Relaxed surfaces of Gd2La6O11 (P63/mmc)

Miller indices refer to the conventional cell with roughly a = 3.9 Å, c = 50.3 Å. A slab's termination, or an adsorbate's site, needn't be the most stable one. Unless it was free, the lattice is the bulk crystal's, which may come from another functional.

A (0001) slab (8 Gd, 24 La and 44 O atoms), relaxed in r2SCAN:
76
Lattice="3.901 0 0 0 6.7567 0 0 0 62.2111" pbc="T T F"
Gd 1.95 1.129 7.855
Gd 0 4.507 7.855
O 0 2.246 8.371
O 1.95 5.625 8.371
O 1.95 1.124 10.139
O 0 4.502 10.139
La 0 2.25 10.818
La 1.95 5.629 10.818
O 1.95 3.377 12.341
O 0 6.756 12.341
La 1.95 1.125 13.872
La 0 4.504 13.872
O 0 2.251 14.547
O 1.95 5.63 14.547
O 1.95 1.126 16.341
O 0 4.504 16.341
La 0 2.252 17.015
La 1.95 5.63 17.015
O 0 0 18.541
O 1.95 3.378 18.541
La 1.95 1.126 20.068
La 0 4.505 20.068
O 0 2.253 20.742
O 1.95 5.631 20.742
O 1.95 1.127 22.536
O 0 4.505 22.536
La 0 2.253 23.211
La 1.95 5.631 23.211
O 0 0.001 24.739
O 1.95 3.379 24.739
La 1.95 1.127 26.261
La 0 4.506 26.261
O 0 2.253 26.936
O 1.95 5.632 26.936
O 1.95 1.128 28.726
O 0 4.507 28.726
Gd 0 2.257 29.263
Gd 1.95 5.635 29.263
Gd 0 2.257 32.948
Gd 1.95 5.635 32.948
O 1.95 1.128 33.485
O 0 4.507 33.485
O 0 2.253 35.275
O 1.95 5.632 35.275
La 1.95 1.127 35.95
La 0 4.506 35.95
O 0 0.001 37.472
O 1.95 3.379 37.472
La 0 2.253 39.001
La 1.95 5.631 39.001
O 1.95 1.127 39.675
O 0 4.505 39.675
O 0 2.253 41.469
O 1.95 5.631 41.469
La 1.95 1.126 42.144
La 0 4.505 42.144
O 0 0 43.67
O 1.95 3.378 43.67
La 0 2.252 45.196
La 1.95 5.63 45.196
O 1.95 1.126 45.87
O 0 4.504 45.87
O 0 2.251 47.664
O 1.95 5.63 47.664
La 1.95 1.125 48.339
La 0 4.504 48.339
O 1.95 3.377 49.87
O 0 6.756 49.87
La 0 2.25 51.393
La 1.95 5.629 51.393
O 1.95 1.124 52.072
O 0 4.502 52.072
O 0 2.246 53.84
O 1.95 5.625 53.84
Gd 1.95 1.129 54.356
Gd 0 4.507 54.356
